Relaxed structures from a DFT study of CH3OH adsorbed on Ru(0001) precovered with 1.3 PhEt per nm²

They can include metastable forms and reference structures, such as a clean host or a free molecule. Learned potentials proposed many of the starting structures, and made any amorphous part.

A slab (C17H24ORu100), relaxed in rev-vdW-DF2 with the first 50 atoms held:
142
Lattice="13.5531 0 0 -6.7765 11.7373 0 0 0 25" pbc="T T F"
Ru 0 1.565 6
Ru 2.711 1.565 6
Ru 5.421 1.565 6
Ru 8.132 1.565 6
Ru 10.842 1.565 6
Ru -1.355 3.912 6
Ru 1.355 3.912 6
Ru 4.066 3.912 6
Ru 6.777 3.912 6
Ru 9.487 3.912 6
Ru -2.711 6.26 6
Ru 0 6.26 6
Ru 2.711 6.26 6
Ru 5.421 6.26 6
Ru 8.132 6.26 6
Ru -4.066 8.607 6
Ru -1.355 8.607 6
Ru 1.355 8.607 6
Ru 4.066 8.607 6
Ru 6.776 8.607 6
Ru -5.421 10.955 6
Ru -2.711 10.955 6
Ru 0 10.955 6
Ru 2.711 10.955 6
Ru 5.421 10.955 6
Ru 1.355 0.782 8.138
Ru 4.066 0.782 8.138
Ru 6.777 0.782 8.138
Ru 9.487 0.782 8.138
Ru 12.198 0.782 8.138
Ru 0 3.13 8.138
Ru 2.711 3.13 8.138
Ru 5.421 3.13 8.138
Ru 8.132 3.13 8.138
Ru 10.843 3.13 8.138
Ru -1.355 5.477 8.138
Ru 1.355 5.477 8.138
Ru 4.066 5.477 8.138
Ru 6.777 5.477 8.138
Ru 9.487 5.477 8.138
Ru -2.711 7.825 8.138
Ru 0 7.825 8.138
Ru 2.711 7.825 8.138
Ru 5.421 7.825 8.138
Ru 8.132 7.825 8.138
Ru -4.066 10.172 8.138
Ru -1.355 10.172 8.138
Ru 1.355 10.172 8.138
Ru 4.066 10.172 8.138
Ru 6.777 10.172 8.138
Ru -0.005 1.562 10.284
Ru 2.712 1.562 10.27
Ru 5.427 1.567 10.277
Ru 8.131 1.569 10.258
Ru 10.841 1.562 10.283
Ru -1.355 3.914 10.281
Ru 1.351 3.914 10.275
Ru 4.065 3.912 10.284
Ru 6.778 3.914 10.264
Ru 9.486 3.912 10.278
Ru -2.707 6.264 10.28
Ru 0 6.259 10.258
Ru 2.707 6.262 10.271
Ru 5.421 6.256 10.273
Ru 8.128 6.261 10.281
Ru -4.07 8.612 10.274
Ru -1.356 8.611 10.267
Ru 1.359 8.603 10.275
Ru 4.066 8.61 10.264
Ru 6.78 8.614 10.274
Ru -5.426 10.949 10.25
Ru -2.703 10.961 10.267
Ru 0.003 10.953 10.281
Ru 2.712 10.954 10.281
Ru 5.431 10.956 10.279
Ru 1.361 0.793 12.349
Ru 4.079 0.785 12.319
Ru 9.511 0.763 12.325
Ru 12.149 0.803 12.348
Ru 10.861 3.132 12.32
Ru 2.702 3.167 12.318
Ru -1.361 5.5 12.326
Ru 1.369 5.499 12.33
Ru 4.035 5.492 12.329
Ru 6.764 5.506 12.319
Ru 9.519 5.505 12.325
Ru -2.687 7.808 12.331
Ru -0.002 7.818 12.341
Ru 2.705 7.821 12.338
Ru 5.383 7.796 12.327
Ru 8.134 7.788 12.341
Ru -1.324 10.123 12.322
Ru 1.364 10.13 12.33
Ru 4.027 10.165 12.334
Ru 6.782 0.725 12.426
Ru -0.012 3.159 12.379
Ru 5.378 3.15 12.443
Ru 8.179 3.175 12.446
Ru 6.738 10.123 12.44
Ru -4.027 10.166 12.389
C -6.663 11.671 14.408
C 1.429 0.534 14.487
C 6.128 1.051 14.522
C 7.559 1.083 14.505
C 5.373 2.306 14.522
C 8.263 2.363 14.521
C 6.073 3.557 14.526
C 7.863 9.414 14.461
C -4.351 9.974 14.53
C -4.197 11.395 14.5
C 7.541 3.602 14.563
H 0.794 4.119 14.594
C 6.685 10.242 14.585
H 12.816 0.58 14.684
O 0.159 3.368 14.694
H 5.34 7.722 14.667
H 7.767 8.355 14.741
H 3.531 0.076 14.839
H 5.65 0.161 14.94
H 8.097 0.21 14.884
H 1.514 1.528 14.928
H 4.359 2.292 14.933
H 9.282 2.36 14.919
H 5.549 4.43 14.929
H -3.552 9.351 14.938
H 4.55 10.179 14.852
H 9.227 4.869 15.016
H 7.678 5.716 14.954
H -1.374 4.748 15.128
C 8.159 4.779 15.293
H -1.727 3.017 15.414
C 5.459 9.8 15.368
C -0.959 3.797 15.502
C 5.324 8.306 15.615
H 4.362 8.078 16.095
H 6.132 7.916 16.253
H 5.484 10.322 16.346
H -0.636 3.898 16.55
C 8.017 4.644 16.816
H 6.958 4.583 17.11
H 8.52 3.736 17.18
H 8.462 5.511 17.327

A slab (C17H24ORu100), relaxed in rev-vdW-DF2 with the first 50 atoms held:
142
Lattice="13.5531 0 0 -6.7765 11.7373 0 0 0 25" pbc="T T F"
Ru 0 1.565 6
Ru 2.711 1.565 6
Ru 5.421 1.565 6
Ru 8.132 1.565 6
Ru 10.842 1.565 6
Ru -1.355 3.912 6
Ru 1.355 3.912 6
Ru 4.066 3.912 6
Ru 6.777 3.912 6
Ru 9.487 3.912 6
Ru -2.711 6.26 6
Ru 0 6.26 6
Ru 2.711 6.26 6
Ru 5.421 6.26 6
Ru 8.132 6.26 6
Ru -4.066 8.607 6
Ru -1.355 8.607 6
Ru 1.355 8.607 6
Ru 4.066 8.607 6
Ru 6.776 8.607 6
Ru -5.421 10.955 6
Ru -2.711 10.955 6
Ru 0 10.955 6
Ru 2.711 10.955 6
Ru 5.421 10.955 6
Ru 1.355 0.782 8.138
Ru 4.066 0.782 8.138
Ru 6.777 0.782 8.138
Ru 9.487 0.782 8.138
Ru 12.198 0.782 8.138
Ru 0 3.13 8.138
Ru 2.711 3.13 8.138
Ru 5.421 3.13 8.138
Ru 8.132 3.13 8.138
Ru 10.843 3.13 8.138
Ru -1.355 5.477 8.138
Ru 1.355 5.477 8.138
Ru 4.066 5.477 8.138
Ru 6.777 5.477 8.138
Ru 9.487 5.477 8.138
Ru -2.711 7.825 8.138
Ru 0 7.825 8.138
Ru 2.711 7.825 8.138
Ru 5.421 7.825 8.138
Ru 8.132 7.825 8.138
Ru -4.066 10.172 8.138
Ru -1.355 10.172 8.138
Ru 1.355 10.172 8.138
Ru 4.066 10.172 8.138
Ru 6.777 10.172 8.138
Ru 6.776 8.606 10.242
Ru -0.002 10.956 10.246
Ru -0.002 1.563 10.27
Ru 2.708 1.567 10.278
Ru 5.422 1.562 10.279
Ru 8.132 1.561 10.279
Ru 10.844 1.566 10.28
Ru -1.355 3.911 10.278
Ru 1.353 3.911 10.279
Ru 4.066 3.915 10.282
Ru 6.777 3.914 10.276
Ru 9.488 3.912 10.282
Ru -2.711 6.261 10.268
Ru 0.001 6.254 10.277
Ru 2.711 6.259 10.27
Ru 5.428 6.263 10.275
Ru 8.127 6.261 10.273
Ru -4.064 8.608 10.262
Ru -1.35 8.602 10.276
Ru 1.352 8.602 10.277
Ru 4.068 8.607 10.265
Ru -5.417 10.952 10.276
Ru -2.706 10.957 10.29
Ru 2.707 10.957 10.288
Ru 5.42 10.951 10.28
Ru 1.377 0.799 12.321
Ru 12.175 0.799 12.323
Ru 2.737 3.131 12.334
Ru 10.821 3.13 12.334
Ru 5.402 3.172 12.333
Ru 8.149 3.175 12.332
Ru -1.373 5.499 12.332
Ru 1.372 5.494 12.334
Ru 4.036 5.454 12.332
Ru 9.52 5.457 12.331
Ru -2.702 7.784 12.323
Ru 2.697 7.787 12.323
Ru -4.061 10.185 12.336
Ru 4.065 10.183 12.341
Ru 4.016 0.811 12.358
Ru 6.779 0.834 12.409
Ru 9.538 0.806 12.356
Ru -0.003 3.123 12.379
Ru 6.78 5.433 12.351
Ru 0.002 7.763 12.35
Ru 5.383 7.8 12.408
Ru 8.163 7.808 12.368
Ru -1.38 10.149 12.368
Ru 1.38 10.152 12.366
Ru 6.781 10.206 12.37
C 5.53 0.036 14.429
C 7.993 0.041 14.434
C 6.706 7.174 14.437
C 5.466 9.305 14.429
C 6.76 0.792 14.55
C 5.432 7.858 14.545
C 7.967 7.882 14.508
C 7.944 9.325 14.476
C -0.011 9.621 14.477
C 6.704 10.051 14.517
C -1.265 10.326 14.51
C 1.241 10.33 14.507
H 4.601 0.562 14.711
H 8.918 0.57 14.718
O 0.18 3.104 14.657
H 1.067 3.53 14.678
H 6.718 6.109 14.721
H 4.548 9.845 14.719
H -0.01 8.562 14.771
H -4.697 9.862 14.771
H 8.831 7.373 14.94
H -2.137 9.832 14.945
H 6.686 11.062 14.931
H 5.872 2.7 14.974
H 7.641 2.7 14.991
H 4.248 6.132 15.02
H 3.338 7.641 14.974
H 2.11 9.843 14.957
H -0.795 4.908 15.156
C 6.754 2.108 15.292
C 4.302 7.202 15.303
H -1.722 3.39 15.357
C -0.738 3.856 15.484
H -0.415 3.792 16.535
C 6.737 1.916 16.814
C 4.458 7.342 16.823
H 5.844 1.357 17.132
H 4.483 8.401 17.123
H 7.624 1.357 17.151
H 5.394 6.873 17.166
H 6.732 2.888 17.33
H 3.622 6.858 17.349

A slab (C17H24ORu100), relaxed in rev-vdW-DF2 with the first 50 atoms held:
142
Lattice="13.5531 0 0 -6.7765 11.7373 0 0 0 25" pbc="T T F"
Ru 0 1.565 6
Ru 2.711 1.565 6
Ru 5.421 1.565 6
Ru 8.132 1.565 6
Ru 10.842 1.565 6
Ru -1.355 3.912 6
Ru 1.355 3.912 6
Ru 4.066 3.912 6
Ru 6.777 3.912 6
Ru 9.487 3.912 6
Ru -2.711 6.26 6
Ru 0 6.26 6
Ru 2.711 6.26 6
Ru 5.421 6.26 6
Ru 8.132 6.26 6
Ru -4.066 8.607 6
Ru -1.355 8.607 6
Ru 1.355 8.607 6
Ru 4.066 8.607 6
Ru 6.776 8.607 6
Ru -5.421 10.955 6
Ru -2.711 10.955 6
Ru 0 10.955 6
Ru 2.711 10.955 6
Ru 5.421 10.955 6
Ru 1.355 0.782 8.138
Ru 4.066 0.782 8.138
Ru 6.777 0.782 8.138
Ru 9.487 0.782 8.138
Ru 12.198 0.782 8.138
Ru 0 3.13 8.138
Ru 2.711 3.13 8.138
Ru 5.421 3.13 8.138
Ru 8.132 3.13 8.138
Ru 10.843 3.13 8.138
Ru -1.355 5.477 8.138
Ru 1.355 5.477 8.138
Ru 4.066 5.477 8.138
Ru 6.777 5.477 8.138
Ru 9.487 5.477 8.138
Ru -2.711 7.825 8.138
Ru 0 7.825 8.138
Ru 2.711 7.825 8.138
Ru 5.421 7.825 8.138
Ru 8.132 7.825 8.138
Ru -4.066 10.172 8.138
Ru -1.355 10.172 8.138
Ru 1.355 10.172 8.138
Ru 4.066 10.172 8.138
Ru 6.777 10.172 8.138
Ru 6.778 3.911 10.245
Ru -0.005 1.562 10.283
Ru 2.707 1.562 10.259
Ru 5.43 1.566 10.289
Ru 8.127 1.566 10.279
Ru 10.842 1.565 10.275
Ru -1.359 3.913 10.285
Ru 1.35 3.912 10.272
Ru 4.059 3.916 10.277
Ru 9.48 3.911 10.283
Ru -2.709 6.258 10.288
Ru -0.003 6.26 10.263
Ru 2.705 6.26 10.277
Ru 5.415 6.257 10.273
Ru 8.134 6.255 10.288
Ru -4.07 8.611 10.275
Ru -1.355 8.609 10.263
Ru 1.353 8.607 10.273
Ru 4.066 8.614 10.267
Ru 6.777 8.61 10.265
Ru 2.715 10.947 10.281
Ru -5.425 10.953 10.25
Ru -2.707 10.957 10.268
Ru 0.004 10.953 10.285
Ru 5.431 10.957 10.278
Ru 9.521 0.75 12.331
Ru 4.083 0.77 12.327
Ru 12.16 0.804 12.344
Ru 2.701 3.148 12.316
Ru 10.871 3.113 12.33
Ru -1.364 5.492 12.332
Ru 1.373 5.495 12.327
Ru 4.011 5.5 12.343
Ru -2.692 7.802 12.328
Ru -0.003 7.82 12.342
Ru 2.705 7.825 12.334
Ru 5.374 7.83 12.321
Ru 8.141 7.823 12.331
Ru -1.315 10.158 12.33
Ru 1.357 10.163 12.339
Ru 4.038 10.161 12.332
Ru 6.774 0.728 12.352
Ru 1.36 0.8 12.361
Ru 5.39 3.119 12.363
Ru 8.178 3.091 12.439
Ru -0.007 3.165 12.379
Ru 6.771 5.506 12.357
Ru 9.53 5.502 12.357
Ru 6.75 10.125 12.439
Ru -4.027 10.166 12.382
C 0.187 0.027 14.417
C 8.102 4.585 14.399
C 1.517 0.585 14.494
C 6.905 2.442 14.46
C 5.628 3.131 14.506
H 1.035 4.063 14.48
C 5.62 4.568 14.474
C 6.851 5.314 14.49
C 7.87 9.478 14.477
C -4.325 10 14.525
C -4.129 11.417 14.482
C 8.161 3.147 14.587
C 6.714 10.339 14.583
H 9.374 0.535 14.675
H 12.912 0.699 14.701
H 6.895 1.377 14.737
O 0.32 3.418 14.724
H 9.012 5.144 14.681
H 5.235 7.893 14.682
H 3.624 0.073 14.792
H 4.698 5.087 14.77
H 7.75 8.431 14.783
H 1.636 1.578 14.928
H 4.771 2.608 14.937
H 10.261 2.933 14.904
H 6.859 6.307 14.941
H -3.54 9.359 14.932
H 4.581 10.363 14.853
H -1.116 4.919 15.089
C 9.324 2.608 15.401
C 5.473 9.952 15.374
C 9.363 1.106 15.63
C -0.621 4.072 15.599
C 5.269 8.469 15.634
H -1.372 3.322 15.87
H 4.303 8.293 16.129
H 8.496 0.749 16.206
H 10.274 0.822 16.176
H 6.064 8.046 16.268
H 5.52 10.479 16.348
H 9.304 3.118 16.385
H -0.102 4.426 16.503

A slab (C17H24ORu100), relaxed in rev-vdW-DF2 with the first 50 atoms held:
142
Lattice="13.5531 0 0 -6.7765 11.7373 0 0 0 25" pbc="T T F"
Ru 0 1.565 6
Ru 2.711 1.565 6
Ru 5.421 1.565 6
Ru 8.132 1.565 6
Ru 10.842 1.565 6
Ru -1.355 3.912 6
Ru 1.355 3.912 6
Ru 4.066 3.912 6
Ru 6.777 3.912 6
Ru 9.487 3.912 6
Ru -2.711 6.26 6
Ru 0 6.26 6
Ru 2.711 6.26 6
Ru 5.421 6.26 6
Ru 8.132 6.26 6
Ru -4.066 8.607 6
Ru -1.355 8.607 6
Ru 1.355 8.607 6
Ru 4.066 8.607 6
Ru 6.776 8.607 6
Ru -5.421 10.955 6
Ru -2.711 10.955 6
Ru 0 10.955 6
Ru 2.711 10.955 6
Ru 5.421 10.955 6
Ru 1.355 0.782 8.138
Ru 4.066 0.782 8.138
Ru 6.777 0.782 8.138
Ru 9.487 0.782 8.138
Ru 12.198 0.782 8.138
Ru 0 3.13 8.138
Ru 2.711 3.13 8.138
Ru 5.421 3.13 8.138
Ru 8.132 3.13 8.138
Ru 10.843 3.13 8.138
Ru -1.355 5.477 8.138
Ru 1.355 5.477 8.138
Ru 4.066 5.477 8.138
Ru 6.777 5.477 8.138
Ru 9.487 5.477 8.138
Ru -2.711 7.825 8.138
Ru 0 7.825 8.138
Ru 2.711 7.825 8.138
Ru 5.421 7.825 8.138
Ru 8.132 7.825 8.138
Ru -4.066 10.172 8.138
Ru -1.355 10.172 8.138
Ru 1.355 10.172 8.138
Ru 4.066 10.172 8.138
Ru 6.777 10.172 8.138
Ru 5.419 1.567 10.245
Ru 4.067 8.609 10.243
Ru -0.002 1.564 10.284
Ru 2.711 1.568 10.275
Ru 8.134 1.572 10.274
Ru 10.842 1.563 10.261
Ru -1.355 3.913 10.283
Ru 1.353 3.913 10.288
Ru 4.064 3.909 10.293
Ru 6.784 3.912 10.279
Ru 9.494 3.913 10.285
Ru -2.707 6.258 10.271
Ru -0.003 6.259 10.259
Ru 2.716 6.263 10.273
Ru 5.421 6.263 10.264
Ru 8.131 6.263 10.265
Ru -4.067 8.604 10.282
Ru -1.357 8.608 10.286
Ru 1.354 8.614 10.275
Ru 6.772 8.608 10.274
Ru -5.422 10.955 10.279
Ru -2.707 10.956 10.279
Ru -0.007 10.958 10.291
Ru 2.705 10.958 10.26
Ru 5.421 10.95 10.276
Ru 1.317 0.753 12.325
Ru 9.519 0.806 12.324
Ru 12.188 0.799 12.324
Ru 10.827 3.12 12.335
Ru 2.688 3.163 12.348
Ru 8.186 3.154 12.347
Ru -1.356 5.495 12.338
Ru 1.337 5.473 12.32
Ru 4.057 5.475 12.339
Ru 6.819 5.482 12.322
Ru 9.49 5.479 12.338
Ru -2.709 7.821 12.343
Ru -0.029 7.813 12.334
Ru 8.177 7.807 12.332
Ru -4.094 10.137 12.331
Ru 1.339 10.174 12.334
Ru 6.814 10.187 12.35
Ru 4.021 0.752 12.417
Ru 6.804 0.774 12.367
Ru -0.002 3.123 12.38
Ru 5.428 3.163 12.37
Ru 2.681 7.81 12.366
Ru 5.47 7.801 12.415
Ru -1.353 10.119 12.355
Ru 4.063 10.205 12.368
C 5.272 0.099 14.446
C 4.072 2.249 14.425
C 4.132 7.115 14.427
C 5.392 9.231 14.438
C 6.549 0.786 14.509
C 6.556 2.225 14.485
C 5.327 2.973 14.512
C 2.877 7.835 14.511
C 2.909 9.273 14.478
C 4.158 9.991 14.507
C 4.016 0.807 14.558
C 5.412 7.788 14.553
H 3.157 2.802 14.703
O 0.128 3.297 14.684
H -0.013 4.273 14.662
H 4.103 6.05 14.713
H 6.318 9.76 14.721
H -1.512 10.771 14.73
H 7.479 2.74 14.78
H 1.997 9.808 14.777
H 1.909 0.639 14.927
H 6.631 6.062 14.947
H 2.004 7.33 14.93
H 4.184 10.994 14.94
H 7.403 0.265 14.951
H 5.329 3.971 14.955
H 7.499 7.594 15.019
H -3.989 10.843 15.008
H 11.67 2.986 15.235
C 2.853 0.176 15.285
C 6.541 7.112 15.295
H -0.762 1.601 15.399
C -0.866 2.685 15.535
H -0.67 2.961 16.583
C 2.965 0.326 16.807
C 6.346 7.151 16.816
H 2.987 1.387 17.097
H 5.414 6.645 17.111
H 6.293 8.19 17.177
H -2.892 11.59 17.183
H 7.183 6.654 17.329
H -4.668 11.59 17.31
